Relaxed crystal structures

PbTaS2 (P-6m2), relaxed in r2SCAN:
{"group": "P-6m2", "cell": {"a": 3.364, "c": 8.515}, "sites": [["Pb", "1a", 0, 0, 0], ["Ta", "1b", 0, 0, 0.5], ["S", "2h", "1/3", "2/3", 0.3187]]}

TlNbS2 (P-6m2), relaxed in r2SCAN:
{"group": "P-6m2", "cell": {"a": 3.399, "c": 8.302}, "sites": [["Tl", "1a", 0, 0, 0], ["Nb", "1b", 0, 0, 0.5], ["S", "2h", "1/3", "2/3", 0.3138]]}

KTa3S6 (P-62m), relaxed in r2SCAN:
{"group": "P-62m", "cell": {"a": 5.803, "c": 8.209}, "sites": [["K", "1a", 0, 0, 0], ["Ta", "1b", 0, 0, 0.5], ["Ta", "2d", "1/3", "2/3", 0.5], ["S", "6i", 0.3344, 0, 0.3122]]}

KTa3S6 (P-62m), relaxed in PBEsol:
{"group": "P-62m", "cell": {"a": 5.74, "c": 8.158}, "sites": [["K", "1a", 0, 0, 0], ["Ta", "1b", 0, 0, 0.5], ["Ta", "2d", "1/3", "2/3", 0.5], ["S", "6i", 0.3345, 0, 0.3104]]}
